Relaxed crystal structures

Ti42ON28 (R-3), no spin, relaxed in r2SCAN:
{"group": "R-3", "cell": {"a": 13.656, "c": 14.496}, "sites": [["Ti", "18f", 0.0927, 0.9538, 0.2527], ["Ti", "18f", 0.3784, 0.8115, 0.2493], ["Ti", "18f", 0.6642, 0.6683, 0.2504], ["Ti", "18f", 0.9491, 0.5249, 0.2495], ["Ti", "18f", 0.2355, 0.3822, 0.2504], ["Ti", "18f", 0.5231, 0.2415, 0.2482], ["Ti", "18f", 0.8068, 0.0979, 0.2507], ["N", "6c", 0, 0, 0.1682], ["N", "6c", 0, 0, 0.3436], ["N", "18f", 0.2853, 0.8577, 0.16], ["N", "18f", 0.7149, 0.1435, 0.1593], ["N", "18f", 0.2867, 0.8582, 0.3399], ["N", "18f", 0.714, 0.1446, 0.3407], ["O", "3a", 0, 0, 0]]}

Ti24CN15 (R3), no spin, relaxed in r2SCAN:
{"group": "R3", "cell": {"a": 10.356, "c": 14.437}, "sites": [["Ti", "9b", 0.8369, -0.0014, 0.2505], ["Ti", "9b", 0.3392, 0, 0.25], ["Ti", "9b", 0.8385, 0.5009, 0.2494], ["Ti", "9b", 0.3382, 0.5003, 0.25], ["Ti", "9b", 0.1615, 0.0001, 0.75], ["Ti", "9b", 0.6616, 0.0004, 0.7501], ["Ti", "9b", 0.1587, 0.4971, 0.7504], ["Ti", "9b", 0.6619, 0.4997, 0.7499], ["C", "3a", 0, 0, 0.1587], ["N", "3a", 0, 0, 0.3409], ["N", "3a", 0, 0, 0.6597], ["N", "3a", 0, 0, 0.8405], ["N", "9b", 0.5002, -0.0003, 0.1594], ["N", "9b", 0.5011, 0.0002, 0.3403], ["N", "9b", 0.4997, -0.0003, 0.6596], ["N", "9b", 0.5003, 0.0014, 0.8408]]}

Ti24BN15 (R3), no spin, relaxed in r2SCAN:
{"group": "R3", "cell": {"a": 10.382, "c": 14.462}, "sites": [["Ti", "9b", 0.8337, -0.0028, 0.2529], ["Ti", "9b", 0.3404, 0.0004, 0.2503], ["Ti", "9b", 0.8386, 0.5017, 0.2497], ["Ti", "9b", 0.3381, 0.5006, 0.2508], ["Ti", "9b", 0.1617, 0.0009, 0.751], ["Ti", "9b", 0.6607, -0.0002, 0.7514], ["Ti", "9b", 0.1516, 0.4898, 0.7512], ["Ti", "9b", 0.663, 0.4995, 0.7506], ["B", "3a", 0, 0, 0.1571], ["N", "3a", 0, 0, 0.3405], ["N", "3a", 0, 0, 0.6606], ["N", "3a", 0, 0, 0.8416], ["N", "9b", 0.5013, -0.0006, 0.16], ["N", "9b", 0.5017, -0.0002, 0.3407], ["N", "9b", 0.4993, -0.0003, 0.6605], ["N", "9b", 0.5009, 0.0036, 0.842]]}
